Relaxed structures from a DFT study of these cases:
- As on Ga's site with added H near the interface of Al2O3 on As-terminated In0.5Ga0.5As(001)
- As on Ga's site near the interface of Al2O3 on As-terminated In0.5Ga0.5As(001)

They can include metastable forms and reference structures, such as a clean host or a free molecule. Learned potentials proposed many of the starting structures, and made any amorphous part.

A periodic cell (Al58As57Ga23H5In24O81, charge +2, net moment 1 μB), relaxed in r2SCAN:
248
Lattice="11.849 0 0 0 11.7451 0 -0.5169 -0.4714 31.2563" pbc="T T T"
As 0.921 0.73 0.21
As 7.954 2.063 0.246
As 4.136 4.708 0.199
As 8.116 7.733 0.254
As 10.636 4.831 0.393
H 5.238 5.735 0.405
As 0.66 6.491 0.461
As 3.477 9.36 0.638
As 9.595 9.696 0.629
In 11.787 2.745 1.529
In 5.811 8.724 1.519
In 5.72 2.941 1.641
Ga 2.656 11.483 1.571
Ga 8.515 -0.003 1.725
In 11.696 8.601 1.838
Ga 2.612 5.718 1.865
Ga 9.01 5.944 1.851
As 4.115 1.307 2.995
As 10.076 1.379 3.097
As 7.392 4.402 3.083
As 4.185 7.187 3.145
As 7.253 10.166 3.203
As 1.407 4.111 3.262
As 1.386 10.143 3.256
As 10.145 7.296 3.502
Ga 8.676 2.82 4.545
Ga 2.833 2.723 4.613
In 5.743 5.726 4.632
Ga 2.818 8.666 4.587
In 11.573 11.599 4.63
In 5.657 11.662 4.613
In 11.707 5.618 4.725
Ga 8.653 8.752 4.748
As 1.436 1.271 6.086
As 7.312 1.355 6.071
As 4.199 4.177 6.125
As 10 4.238 6.132
As 1.416 7.235 6.084
As 7.289 7.221 6.148
As 4.132 10.129 6.107
As 10.032 10.18 6.197
Ga 3.086 5.997 7.277
In 11.564 2.642 7.471
Ga 8.641 -0.108 7.588
Ga 8.657 5.746 7.593
In 5.74 8.717 7.62
In 11.65 8.667 7.617
Ga 2.739 11.529 7.568
In 5.785 2.77 7.654
H 2.104 4.851 8.596
As 4.196 1.177 9.043
As 10.013 1.302 9.078
As 7.329 4.286 9.106
As 4.155 7.196 9.091
As 10.023 7.204 9.07
As 1.4 10.123 9.091
As 7.331 10.171 9.09
As 1.05 3.999 9.34
In 11.628 -0.157 10.528
Ga 8.699 2.808 10.534
Ga 2.74 8.631 10.543
As 2.811 2.73 10.632
In 5.714 5.717 10.592
Ga 8.684 8.704 10.558
In 11.479 5.793 10.701
In 5.783 11.562 10.656
As 7.36 1.402 12.038
As 1.363 7.181 12.022
As 7.295 7.226 12.027
As 4.18 10.011 12.001
As 1.358 1.331 12.07
As 10.002 4.185 12.107
As 10.065 10.162 12.056
As 4.149 4.29 12.194
Ga 2.84 11.538 13.354
Ga 8.754 -0.022 13.506
Ga 8.614 5.711 13.461
In -0.204 8.661 13.536
In 5.836 2.808 13.646
Ga 2.617 5.706 13.567
In 5.753 8.633 13.64
In -0.204 2.836 13.674
As 4.138 1.235 14.818
As 1.401 10.26 14.829
As 9.957 7.143 14.887
As 7.403 10.281 14.909
As 3.996 7.128 14.962
As 7.307 4.432 15.116
As 10.107 1.334 15.169
As 1.371 4.26 15.189
Ga 8.767 8.783 16.333
Ga 2.836 8.883 16.293
In 5.63 -0.194 16.422
Ga 2.775 2.511 16.44
Ga 8.699 2.939 16.523
In 11.499 5.802 16.529
In 5.486 5.727 16.624
In -0.109 -0.228 16.65
As 0.747 7.988 17.513
As 6.572 7.976 17.517
As 4.558 3.515 17.747
H 8.424 0.327 17.762
As 2.118 0.558 17.783
As 7.319 1.367 17.805
As 10.624 9.467 17.941
As 4.651 9.598 17.872
As 9.983 4.503 18.26
H 1.077 7.71 18.965
Al 3.014 3.957 19.447
O 9.621 -0.235 19.737
O 1.411 4.673 19.747
O 6.872 5.908 19.818
Al -0.155 3.753 19.875
Al 6.919 7.859 19.918
O 0.006 1.968 19.954
Al 8.624 5.719 19.981
Al 1.58 1.063 20.079
Al 7.468 1.762 20.248
O 6.947 9.637 20.175
O 4.548 0.354 20.304
O 8.774 7.494 20.396
Al 10.413 1.059 20.502
O 9.147 2.348 20.519
Al 8.35 10.678 20.519
O 2.757 2.487 20.595
O 3.824 5.172 20.554
O 6.078 2.804 20.713
Al 5.655 10.84 20.665
Al 4.49 1.956 20.787
Al 5.473 5.763 20.88
O 7.152 0.174 20.987
Al 2.134 5.85 21.042
O 5.456 7.532 21.085
O 1.154 -0.113 21.277
O 2.639 7.526 21.407
O 11.152 3.876 21.594
O 8.74 4.967 21.603
O 0.389 6.399 21.596
Al 9.859 8.248 21.659
O -0.294 8.902 21.839
O 9.141 9.872 21.877
Al 9.342 3.335 22.019
Al 4.143 8.33 22.017
O 4.745 10.045 22.026
O 10.51 0.752 22.279
O 6.238 5.143 22.405
Al 1.087 7.86 22.394
Al 0.667 10.41 22.369
O 4.395 2.665 22.506
Al 6.169 3.345 22.465
O 1.989 4.775 22.504
O 7.789 2.556 22.623
Al 0.186 5.005 22.635
Al 2.718 3.23 22.814
Al 7.926 5.911 22.924
O 9.3 7.166 22.985
O 1.947 9.401 23.034
Al 9.746 10.848 23.22
Al 11.412 1.852 23.348
O 1.244 2.428 23.33
Al 4.8 10.98 23.591
O 5.896 0.753 23.735
O 10.097 3.008 23.677
O 4.11 7.721 23.719
O 11.424 10.737 23.815
O 8.482 0.027 24.004
Al 7.483 1.482 24.002
O 3.541 0.517 24.126
O 1.236 7.299 24.096
O 7.102 7.077 24.219
O 6.117 3.156 24.31
O -0.399 5.173 24.324
Al 4.646 1.937 24.442
O 8.312 4.86 24.383
O 6.145 10.016 24.376
O 9.072 9.446 24.529
O 3.233 3.305 24.636
Al 8.822 7.724 24.619
Al 2.59 8.568 24.565
Al 5.408 7.194 24.782
Al 9.958 4.305 24.903
O 3.776 9.968 24.856
O -0.048 1.404 25.033
Al 7.729 10.455 24.964
Al 6.685 4.626 25.112
Al 1.516 2.384 25.232
O 5.129 5.488 25.27
Al 0.825 6.079 25.332
Al -0.129 -0.294 25.401
Al 3.025 -0.301 25.677
O 7.911 1.665 25.798
Al 3.621 4.624 25.817
O 2.487 5.9 25.946
O 1.361 10.736 25.937
O 9.584 6.961 25.951
Al 5.332 9.851 25.995
O 2.462 1.299 26.292
O 4.955 1.958 26.264
O 0.984 3.688 26.252
O 5.344 8.093 26.319
O 2.243 8.432 26.324
O 9.867 3.457 26.446
O 10.316 0.019 26.482
Al 9.547 1.661 26.586
O 7.122 10.264 26.601
Al 6.571 2.318 26.761
O 6.825 4.083 26.756
O 0.308 6.687 26.934
O 4.42 11.107 26.887
Al 10.595 7.545 27.236
O 11.157 9.238 27.263
Al 1.147 9.547 27.342
Al 3.516 2.03 27.534
O 3.536 3.849 27.452
Al 2.17 6.98 27.475
Al 1.11 3.646 27.988
Al 5.227 7.615 28.048
Al 10.633 10.811 27.989
Al 9.703 3.701 28.292
O 3.854 6.522 28.251
Al 7.698 10.017 28.263
O 9.394 1.922 28.364
O 6.914 2.018 28.43
Al 6.767 4.833 28.35
O 6.605 6.569 28.426
O 8.403 8.46 28.377
O 0.474 11.117 28.377
O 1.865 2.126 28.625
Al 4.763 11.213 28.649
O 11.36 4.105 28.686
O 1.707 5.279 28.704
O 1.784 8.434 28.666
O 9.063 11.104 28.734
O 8.475 4.902 28.763
O 10.34 6.759 28.83
O 4.719 9.151 28.792
O 4.463 1.331 28.904
Al 3.632 4.884 28.968
O 6.558 11.173 29.021
Al 8.445 6.847 29.076
Al 8.019 0.801 29.197
O 5.436 4.09 29.23
O 2.986 11.032 29.194
Al 1.562 0.452 29.336
Al -0.063 5.75 29.29
Al 3.072 9.268 29.579
Al 5.681 2.346 29.691
H 9.486 9.43 30.454

A periodic cell (Al58As57Ga23H5In24O81, charge +2, net moment 1 μB), relaxed in r2SCAN:
248
Lattice="11.849 0 0 0 11.7451 0 -0.5169 -0.4714 31.2563" pbc="T T T"
As 0.957 0.706 0.231
As 7.96 2.039 0.231
As 4.118 4.597 0.159
As 8.166 7.676 0.255
As 10.646 4.791 0.367
H 5.186 5.66 0.373
As 0.659 6.461 0.404
As 9.614 9.664 0.605
As 4.032 9.916 0.642
In 11.822 2.744 1.532
Ga 8.553 -0.024 1.708
In 5.772 2.927 1.658
In 5.992 8.567 1.679
Ga 2.646 11.633 1.738
Ga 2.571 5.601 1.798
In 11.695 8.556 1.826
Ga 9.055 5.897 1.868
As 4.139 7.11 3.036
As 4.172 1.36 3.086
As 10.133 1.355 3.053
As 7.429 4.395 3.103
As 1.439 10.058 3.238
As 7.349 10.161 3.246
As 1.409 4.09 3.302
As 10.181 7.265 3.512
Ga 8.78 2.808 4.532
In 5.738 5.722 4.638
Ga 2.835 8.533 4.586
In 5.707 11.631 4.643
In 11.64 11.6 4.61
Ga 2.875 2.756 4.701
In 11.738 5.627 4.794
Ga 8.727 8.741 4.79
As 7.436 1.341 5.998
As 4.178 9.989 6
As 1.463 1.268 6.106
As 7.319 7.206 6.133
As 4.191 4.242 6.177
As 10.072 4.193 6.182
As 1.488 7.157 6.174
As 10.124 10.178 6.194
Ga 2.784 11.387 7.417
In 5.9 2.787 7.513
Ga 8.736 -0.09 7.579
In -0.118 2.731 7.636
Ga 8.684 5.727 7.595
In 5.768 8.675 7.636
In 11.711 8.652 7.632
Ga 2.848 5.731 7.653
As 4.558 0.829 8.598
As 7.428 10.137 9.048
As 10.057 1.355 9.084
As 7.31 4.301 9.106
As 4.146 7.226 9.101
As 10.052 7.202 9.062
As 1.44 10.159 9.089
As 1.357 4.362 9.161
H 3.647 1.722 9.445
In -0.158 -0.071 10.54
Ga 8.711 2.851 10.532
Ga 8.748 8.712 10.549
In 5.703 5.778 10.6
In 11.559 5.784 10.633
Ga 2.768 8.67 10.566
In 5.872 11.521 10.599
As 2.772 3.013 10.716
As 7.322 1.462 12.007
As 1.319 7.271 12.03
As 7.298 7.291 12.022
As 4.165 10.123 11.992
As 10.081 10.241 12.04
As 1.322 1.531 12.082
As 10.014 4.261 12.08
As 4.05 4.462 12.243
Ga 2.809 -0.064 13.321
Ga 8.621 5.782 13.445
Ga 8.731 0.047 13.483
In 5.769 2.886 13.595
Ga 2.558 5.863 13.626
In 5.731 8.713 13.618
In 11.622 8.746 13.554
In 11.591 2.919 13.706
As 4.12 1.311 14.825
As 1.406 10.354 14.817
As 9.949 7.203 14.904
As 7.398 10.334 14.896
As 3.981 7.243 14.998
As 7.276 4.492 15.075
As 10.067 1.396 15.171
As 1.343 4.342 15.208
Ga 8.759 8.849 16.339
Ga 2.83 8.989 16.324
In 5.627 -0.137 16.399
Ga 2.758 2.598 16.439
Ga 8.656 2.996 16.498
In -0.12 -0.152 16.635
In 5.475 5.792 16.613
In 11.485 5.869 16.558
As 6.569 8.03 17.529
As 0.741 8.068 17.518
H 8.411 0.389 17.738
As 2.105 0.641 17.786
As 7.299 1.42 17.789
As 4.55 3.57 17.757
As 10.619 9.545 17.942
As 4.673 9.68 17.905
As 9.966 4.526 18.257
H 1.081 7.811 18.972
Al 2.989 3.965 19.454
O 9.561 -0.232 19.743
O 1.383 4.672 19.758
O 6.85 5.907 19.823
Al -0.183 3.746 19.871
Al 6.896 7.851 19.927
O -0.02 1.959 19.971
Al 8.605 5.716 19.979
Al 1.563 1.064 20.098
Al 7.442 1.759 20.224
O 6.915 9.617 20.211
O 4.472 0.356 20.32
O 8.755 7.488 20.4
Al 10.379 1.051 20.498
O 9.121 2.344 20.515
Al 8.298 10.677 20.534
O 3.796 5.167 20.579
Al 5.583 10.819 20.611
O 2.728 2.512 20.666
O 6.06 2.809 20.708
Al 4.476 1.96 20.79
O 7.084 0.175 20.949
Al 5.451 5.751 20.885
Al 2.103 5.845 21.059
O 5.427 7.517 21.094
O 1.145 -0.128 21.285
O 2.603 7.519 21.428
O 11.124 3.869 21.594
O 8.716 4.957 21.601
O 0.359 6.392 21.619
Al 9.836 8.245 21.659
O -0.317 8.894 21.857
O 9.117 9.87 21.879
Al 9.319 3.326 22.013
Al 4.115 8.314 22.023
O 4.7 10.032 22.012
O 10.487 0.732 22.274
O 6.22 5.133 22.413
Al 1.054 7.843 22.429
Al 0.655 10.397 22.375
O 4.396 2.645 22.516
Al 6.159 3.334 22.463
O 1.959 4.758 22.514
O 7.771 2.54 22.622
Al 0.159 4.988 22.64
Al 2.69 3.193 22.739
Al 7.911 5.902 22.921
O 9.284 7.155 22.984
O 1.913 9.381 23.069
Al 9.737 10.847 23.213
Al 11.392 1.831 23.342
O 1.225 2.399 23.309
Al 4.779 10.96 23.574
O 5.879 0.727 23.742
O 10.076 2.985 23.671
O 4.085 7.702 23.727
O 11.412 10.739 23.82
O 8.461 0.011 23.995
Al 7.462 1.466 23.997
O 3.52 0.493 24.116
O 1.21 7.274 24.136
O 7.089 7.063 24.221
O 6.108 3.133 24.312
O 11.427 5.15 24.331
Al 4.624 1.92 24.422
O 8.299 4.847 24.379
O 6.122 9.986 24.36
O 9.059 9.433 24.532
O 3.21 3.284 24.614
Al 8.81 7.712 24.615
Al 2.568 8.542 24.589
Al 5.394 7.175 24.774
Al 9.937 4.28 24.895
O 3.755 9.945 24.862
Al 7.705 10.436 24.944
O -0.061 1.404 25.036
Al 6.672 4.608 25.102
Al 1.515 2.383 25.202
O 5.117 5.468 25.264
Al -0.131 -0.296 25.402
Al 0.816 6.016 25.356
Al 3.008 -0.317 25.669
O 7.902 1.643 25.794
Al 3.607 4.598 25.793
O 9.577 6.949 25.947
O 2.493 5.892 25.955
Al 5.312 9.832 25.982
O 1.345 10.72 25.958
O 0.988 3.703 26.223
O 2.442 1.287 26.276
O 4.938 1.933 26.252
O 5.331 8.073 26.314
O 9.856 3.435 26.44
O 2.231 8.418 26.366
O 10.313 0.001 26.483
Al 9.537 1.64 26.576
O 7.1 10.252 26.586
Al 6.556 2.297 26.744
O 6.816 4.06 26.745
O 4.404 11.088 26.884
O 0.3 6.643 26.972
Al 10.585 7.528 27.227
O 11.153 9.214 27.278
O 3.527 3.823 27.433
Al 1.137 9.533 27.369
Al 3.509 2.006 27.513
Al 2.175 6.946 27.488
Al 1.112 3.627 27.965
Al 5.23 7.584 28.036
Al 10.617 10.791 27.986
Al 7.678 10.003 28.246
Al 9.699 3.678 28.283
Al 6.765 4.801 28.338
O 3.856 6.5 28.268
O 9.384 1.901 28.357
O 6.896 1.996 28.417
O 6.604 6.539 28.414
O 8.371 8.444 28.371
O 0.454 11.095 28.401
O 1.848 2.102 28.608
Al 4.754 11.205 28.637
O 11.359 4.093 28.654
O 1.717 5.254 28.687
O 1.773 8.399 28.719
O 9.045 11.084 28.724
O 8.471 4.876 28.754
O 10.314 6.746 28.817
O 4.712 9.112 28.789
O 4.443 1.31 28.898
Al 3.636 4.846 28.953
O 6.54 11.154 29.012
Al 8.431 6.824 29.05
Al 8.01 0.787 29.183
O 5.431 4.068 29.216
Al -0.063 5.748 29.22
O 2.969 10.998 29.174
Al 1.557 0.436 29.336
Al 3.079 9.242 29.558
Al 5.666 2.324 29.685
H 9.502 9.368 30.424

A periodic cell (Al58As57Ga23H5In24O81, charge +3), relaxed in r2SCAN:
248
Lattice="11.849 0 0 0 11.7451 0 -0.5169 -0.4714 31.2563" pbc="T T T"
As 0.914 0.738 0.217
As 7.958 2.074 0.249
As 4.155 4.747 0.22
As 8.117 7.748 0.262
As 10.64 4.855 0.399
H 5.258 5.777 0.413
As 0.665 6.51 0.452
As 3.478 9.374 0.646
As 9.595 9.712 0.636
In 11.786 2.763 1.526
In 5.819 8.748 1.512
In 5.735 2.969 1.637
Ga 2.66 11.503 1.565
Ga 8.512 0.014 1.724
In 11.706 8.618 1.826
Ga 2.618 5.756 1.867
Ga 9.018 5.966 1.858
As 4.125 1.329 2.983
As 10.069 1.4 3.105
As 7.408 4.42 3.095
As 4.188 7.233 3.16
As 7.253 10.186 3.21
As 1.415 4.133 3.251
As 1.389 10.166 3.254
As 10.155 7.323 3.504
In 5.657 -0.056 4.606
Ga 2.843 2.741 4.589
Ga 8.682 2.839 4.564
In 5.755 5.758 4.617
Ga 2.818 8.71 4.601
In 11.564 11.61 4.616
In 11.716 5.637 4.707
Ga 8.658 8.773 4.743
As 1.44 1.288 6.063
As 7.298 1.373 6.094
As 4.201 4.204 6.102
As 10.031 4.26 6.147
As 7.299 7.241 6.147
As 1.414 7.258 6.078
As 4.134 10.188 6.139
As 10.029 10.2 6.2
Ga 3.108 6.037 7.235
In 11.583 2.634 7.467
Ga 8.64 -0.092 7.59
In 5.786 2.839 7.648
Ga 8.677 5.771 7.582
In 5.75 8.743 7.607
In 11.648 8.683 7.606
Ga 2.698 11.571 7.584
H 2.25 4.796 8.64
As 4.152 1.283 9.105
As 10.024 1.312 9.076
As 7.362 4.304 9.1
As 4.16 7.216 9.069
As 10.046 7.203 9.071
As 1.397 10.128 9.093
As 7.324 10.194 9.093
As 1.164 3.968 9.35
Ga 8.711 2.811 10.528
In 5.723 5.729 10.542
Ga 2.75 8.636 10.53
In 11.603 11.564 10.519
Ga 8.674 8.696 10.552
In 5.78 -0.162 10.678
As 2.784 2.671 10.68
In 11.505 5.78 10.707
As 7.379 1.404 12.034
As 1.372 7.186 12.008
As 7.289 7.21 12.024
As 4.189 10.002 11.991
As 1.342 1.284 12.094
As 4.123 4.241 12.099
As 10.017 4.177 12.096
As 10.051 10.146 12.059
Ga 2.856 11.501 13.368
Ga 8.751 -0.033 13.512
Ga 2.586 5.675 13.537
Ga 8.616 5.694 13.451
In -0.218 8.64 13.529
In 5.83 2.779 13.632
In 5.762 8.627 13.638
In -0.224 2.832 13.695
As 4.134 1.222 14.814
As 1.384 10.239 14.813
As 4.007 7.085 14.911
As 9.949 7.126 14.88
As 7.398 10.276 14.913
As 7.297 4.419 15.092
As 10.095 1.315 15.175
As 1.367 4.25 15.184
Ga 2.829 8.846 16.248
Ga 8.759 8.767 16.328
In 5.623 -0.202 16.435
Ga 2.773 2.498 16.439
Ga 8.679 2.926 16.531
In 11.486 5.788 16.53
In 5.483 5.715 16.612
In -0.115 -0.246 16.652
As 0.747 7.97 17.493
As 6.568 7.96 17.503
As 4.556 3.515 17.726
H 8.414 0.319 17.772
As 2.117 0.533 17.761
As 7.306 1.356 17.825
As 4.628 9.559 17.83
As 10.621 9.447 17.931
As 9.974 4.489 18.256
H 1.093 7.702 18.942
Al 3.017 3.95 19.438
O 9.631 -0.244 19.728
O 1.411 4.666 19.741
O 6.865 5.908 19.812
O 0.007 1.961 19.937
Al -0.151 3.744 19.875
Al 6.913 7.859 19.914
Al 8.616 5.718 19.979
Al 1.578 1.051 20.059
O 6.943 9.641 20.158
O 4.569 0.335 20.298
Al 7.464 1.761 20.282
O 8.77 7.493 20.388
Al 10.416 1.054 20.499
O 9.148 2.344 20.515
O 2.767 2.459 20.527
O 3.822 5.166 20.545
Al 8.36 10.671 20.511
O 6.057 2.792 20.717
Al 5.678 10.842 20.705
Al 4.475 1.933 20.798
Al 5.467 5.764 20.877
O 7.172 0.166 21.011
Al 2.133 5.843 21.038
O 5.452 7.535 21.081
O 1.154 -0.122 21.261
O 2.638 7.518 21.409
O 11.153 3.869 21.592
O 8.735 4.964 21.597
O 0.387 6.393 21.594
Al 9.859 8.239 21.656
O -0.294 8.896 21.836
O 9.141 9.864 21.871
Al 9.34 3.333 22.015
Al 4.138 8.327 22.023
O 4.75 10.041 22.041
O 10.513 0.752 22.275
O 6.231 5.141 22.399
Al 1.086 7.853 22.395
Al 0.668 10.405 22.361
O 4.368 2.662 22.505
Al 6.152 3.343 22.465
O 1.987 4.773 22.505
O 7.777 2.551 22.607
Al 0.182 5.003 22.636
Al 2.717 3.248 22.875
Al 7.92 5.907 22.922
O 9.297 7.159 22.981
O 1.948 9.397 23.031
Al 9.743 10.839 23.219
Al 11.407 1.851 23.352
O 1.242 2.429 23.351
Al 4.795 10.976 23.605
O 5.891 0.754 23.727
O 10.089 3.007 23.674
O 4.107 7.718 23.724
O 11.424 10.734 23.809
O 8.481 0.023 24.001
Al 7.482 1.477 23.993
O 3.54 0.514 24.14
O 1.23 7.297 24.101
O 7.099 7.076 24.217
O 6.108 3.156 24.306
O -0.4 5.168 24.327
O 8.305 4.856 24.38
O 6.144 10.021 24.388
Al 4.646 1.93 24.454
O 9.07 9.443 24.526
Al 8.82 7.72 24.615
Al 2.587 8.566 24.568
O 3.236 3.307 24.661
Al 5.408 7.194 24.787
Al 9.952 4.306 24.901
O 3.773 9.963 24.866
O -0.065 1.399 25.041
Al 7.731 10.455 24.971
Al 6.681 4.623 25.114
Al 1.499 2.373 25.256
O 5.128 5.49 25.278
Al 0.817 6.08 25.34
Al -0.137 -0.304 25.399
Al 3.021 -0.307 25.688
O 7.912 1.665 25.79
Al 3.623 4.628 25.836
O 9.586 6.957 25.947
O 1.354 10.733 25.942
O 2.479 5.896 25.954
Al 5.333 9.85 26.006
O 2.457 1.293 26.305
O 4.957 1.95 26.271
O 0.976 3.679 26.27
O 5.346 8.092 26.326
O 2.235 8.428 26.327
O 9.863 3.457 26.444
O 10.308 0.007 26.482
Al 9.55 1.657 26.578
O 7.124 10.267 26.609
Al 6.575 2.314 26.76
O 6.822 4.079 26.758
O 4.417 11.103 26.897
O 0.302 6.678 26.953
Al 10.586 7.545 27.238
O 11.154 9.235 27.267
Al 1.142 9.543 27.346
Al 3.517 2.027 27.542
O 3.54 3.846 27.463
Al 2.172 6.979 27.479
Al 1.106 3.639 28.005
Al 10.63 10.807 27.992
Al 5.229 7.613 28.055
Al 9.701 3.699 28.285
O 3.854 6.52 28.254
Al 7.697 10.016 28.27
O 9.397 1.918 28.358
O 6.918 2.015 28.429
Al 6.765 4.827 28.354
O 6.603 6.564 28.438
O 8.399 8.457 28.38
O 0.47 11.113 28.385
O 1.866 2.123 28.639
O 11.354 4.107 28.694
O 1.71 5.27 28.716
O 1.783 8.431 28.672
O 9.064 11.1 28.744
Al 4.763 11.211 28.659
O 8.473 4.896 28.769
O 10.331 6.76 28.833
O 4.719 9.147 28.802
O 4.464 1.329 28.913
Al 3.631 4.885 28.976
O 6.559 11.173 29.031
Al 8.44 6.844 29.076
Al 8.025 0.801 29.194
O 5.436 4.085 29.239
O 2.984 11.031 29.204
Al 1.56 0.448 29.339
Al -0.062 5.758 29.271
Al 3.07 9.267 29.581
Al 5.687 2.341 29.687
H 9.476 9.449 30.459

A periodic cell (Al58As57Ga23H5In24O81, net moment 1 μB), relaxed in r2SCAN:
248
Lattice="11.849 0 0 0 11.7451 0 -0.5169 -0.4714 31.2563" pbc="T T T"
As 0.917 0.759 0.19
As 7.933 2.066 0.239
As 4.098 4.674 0.172
As 8.1 7.739 0.231
As 10.619 4.826 0.383
H 5.203 5.696 0.389
As 0.644 6.49 0.479
As 3.461 9.374 0.627
As 9.581 9.697 0.617
In 11.775 2.754 1.55
In 5.781 8.711 1.534
Ga 2.632 11.495 1.57
Ga 8.504 -0.006 1.729
In 5.686 2.925 1.655
Ga 8.976 5.938 1.835
Ga 2.591 5.686 1.875
In 11.67 8.606 1.861
As 4.086 1.299 3.01
As 10.057 1.38 3.088
As 7.339 4.418 3.066
As 4.167 7.162 3.128
As 1.369 10.161 3.245
As 7.234 10.166 3.194
As 1.385 4.106 3.293
As 10.107 7.286 3.489
Ga 8.631 2.83 4.516
Ga 2.798 8.657 4.563
In 11.564 11.617 4.646
In 5.644 11.656 4.635
Ga 2.825 2.72 4.667
In 5.684 5.706 4.675
In 11.683 5.645 4.764
Ga 8.628 8.747 4.755
As 1.406 1.274 6.116
As 7.304 1.367 6.066
As 9.935 4.228 6.087
As 7.255 7.219 6.147
As 1.428 7.266 6.056
As 4.12 10.092 6.084
As 4.139 4.2 6.166
As 10.018 10.183 6.188
In 11.573 2.757 7.486
Ga 2.763 5.81 7.473
Ga 8.654 -0.087 7.595
Ga 8.627 5.738 7.591
In 11.642 8.653 7.598
Ga 2.747 11.503 7.553
In 5.73 2.748 7.652
In 5.701 8.687 7.652
As 1.087 4.578 8.731
As 4.192 1.118 9.024
As 10.056 1.332 9.069
As 7.298 4.269 9.109
As 4.108 7.147 9.068
As 9.981 7.23 9.064
As 1.405 10.095 9.091
As 7.334 10.168 9.084
H 2.001 3.673 9.684
In -0.166 -0.126 10.53
Ga 8.712 2.81 10.528
Ga 2.764 8.597 10.55
In 5.679 5.714 10.606
In 11.539 5.78 10.553
Ga 8.683 8.724 10.553
In 5.775 11.563 10.627
As 3.074 2.582 10.848
As 7.365 1.396 12.036
As 1.364 7.146 12.019
As 7.312 7.217 12.015
As 4.19 10.006 12.013
As 10.101 10.171 12.044
As 1.421 1.276 12.13
As 10.082 4.195 12.052
As 4.223 4.317 12.321
Ga 8.672 5.708 13.42
Ga 2.833 11.486 13.407
Ga 8.778 -0.025 13.486
In -0.173 8.653 13.522
In -0.152 2.811 13.634
Ga 2.655 5.728 13.591
In 5.766 8.615 13.628
In 5.888 2.821 13.679
As 4.163 1.226 14.822
As 9.98 7.146 14.885
As 1.434 10.198 14.903
As 7.428 10.268 14.902
As 4.01 7.148 15.022
As 7.385 4.433 15.128
As 10.145 1.334 15.159
As 1.391 4.252 15.194
Ga 8.795 8.784 16.334
In 5.661 -0.201 16.403
Ga 2.801 2.506 16.436
Ga 2.86 8.861 16.394
Ga 8.757 2.937 16.51
In 11.523 5.799 16.514
In 5.539 5.716 16.614
In -0.09 -0.236 16.651
As 6.603 7.978 17.536
As 0.749 7.965 17.582
H 8.45 0.328 17.758
As 2.129 0.575 17.809
As 7.351 1.374 17.777
As 4.578 3.502 17.776
As 4.713 9.627 17.936
As 10.635 9.464 17.966
As 10.005 4.51 18.27
H 1.008 7.637 19.039
Al 3.018 3.962 19.446
O 9.616 -0.231 19.754
O 1.418 4.676 19.753
O 6.892 5.895 19.831
Al -0.151 3.757 19.875
Al 6.939 7.847 19.924
O 0.011 1.971 19.974
Al 8.646 5.71 19.983
Al 1.588 1.069 20.098
Al 7.478 1.755 20.202
O 6.963 9.615 20.205
O 4.518 0.372 20.321
O 8.789 7.484 20.407
Al 10.416 1.061 20.508
O 9.148 2.346 20.527
Al 8.34 10.681 20.528
O 3.832 5.174 20.561
Al 5.62 10.82 20.586
O 2.751 2.516 20.665
O 6.113 2.813 20.708
Al 4.513 1.984 20.761
O 7.124 0.175 20.94
Al 5.487 5.753 20.881
Al 2.14 5.855 21.041
O 5.468 7.519 21.09
O 1.153 -0.106 21.296
O 2.644 7.532 21.402
O 11.159 3.874 21.6
O 8.754 4.965 21.613
O 0.394 6.402 21.595
Al 9.861 8.254 21.66
O -0.292 8.905 21.842
O 9.145 9.88 21.885
Al 9.348 3.331 22.025
Al 4.154 8.328 22.005
O 4.739 10.044 21.999
O 10.511 0.752 22.286
O 6.252 5.14 22.411
Al 1.092 7.864 22.387
Al 0.664 10.412 22.377
O 4.428 2.672 22.498
Al 6.192 3.341 22.463
O 1.998 4.779 22.501
O 7.806 2.556 22.644
Al 0.197 5.005 22.632
Al 2.723 3.21 22.734
Al 7.937 5.912 22.924
O 9.306 7.172 22.989
O 1.945 9.405 23.034
Al 9.75 10.86 23.224
Al 11.423 1.858 23.34
O 1.25 2.435 23.303
Al 4.805 10.985 23.561
O 5.901 0.752 23.744
O 10.108 3.009 23.684
O 4.114 7.724 23.709
O 11.423 10.736 23.824
O 8.481 0.031 24.007
Al 7.482 1.488 24.016
O 3.542 0.523 24.102
O 1.245 7.3 24.085
O 7.105 7.078 24.219
O 6.129 3.155 24.311
O -0.398 5.18 24.316
Al 4.645 1.947 24.426
O 8.321 4.864 24.387
O 6.144 10.009 24.353
O 9.071 9.449 24.532
O 3.235 3.306 24.608
Al 8.824 7.727 24.621
Al 2.596 8.571 24.558
Al 5.409 7.193 24.773
O 3.779 9.975 24.837
Al 9.966 4.307 24.907
Al 7.722 10.454 24.95
O -0.019 1.408 25.016
Al 6.69 4.629 25.107
Al 1.538 2.4 25.202
O 5.131 5.488 25.257
Al 0.832 6.08 25.318
Al -0.119 -0.279 25.402
Al 3.031 -0.291 25.658
O 7.906 1.667 25.809
Al 3.618 4.622 25.796
O 2.494 5.908 25.932
O 1.37 10.743 25.928
O 9.584 6.963 25.951
Al 5.327 9.855 25.976
O 0.99 3.701 26.225
O 2.468 1.308 26.271
O 4.95 1.97 26.253
O 5.338 8.097 26.305
O 2.251 8.44 26.316
O 10.325 0.041 26.478
O 9.867 3.46 26.451
Al 9.535 1.669 26.602
O 7.114 10.264 26.584
Al 6.562 2.327 26.764
O 6.824 4.09 26.752
O 0.311 6.707 26.901
O 4.423 11.116 26.867
Al 10.6 7.549 27.232
O 11.157 9.248 27.252
Al 1.151 9.556 27.333
O 3.527 3.859 27.437
Al 3.51 2.039 27.524
Al 2.161 6.983 27.47
Al 1.11 3.663 27.965
Al 5.217 7.622 28.038
Al 10.632 10.819 27.984
O 3.848 6.529 28.243
Al 7.696 10.02 28.247
Al 9.7 3.708 28.308
Al 6.764 4.847 28.344
O 9.386 1.932 28.373
O 6.904 2.024 28.43
O 6.6 6.583 28.406
O 8.413 8.466 28.351
O 0.474 11.128 28.359
O 1.859 2.137 28.598
Al 4.756 11.219 28.633
O 11.363 4.108 28.675
O 1.694 5.299 28.684
O 1.78 8.443 28.654
O 9.055 11.114 28.713
O 8.472 4.917 28.752
O 10.35 6.761 28.824
O 4.709 9.16 28.773
O 4.458 1.339 28.889
Al 3.628 4.89 28.963
O 6.551 11.172 29.003
Al 8.447 6.861 29.077
Al 8.004 0.804 29.206
O 5.431 4.103 29.214
O 2.978 11.04 29.167
Al 1.557 0.466 29.329
Al -0.072 5.741 29.326
Al 3.065 9.278 29.576
Al 5.667 2.358 29.699
H 9.49 9.432 30.446
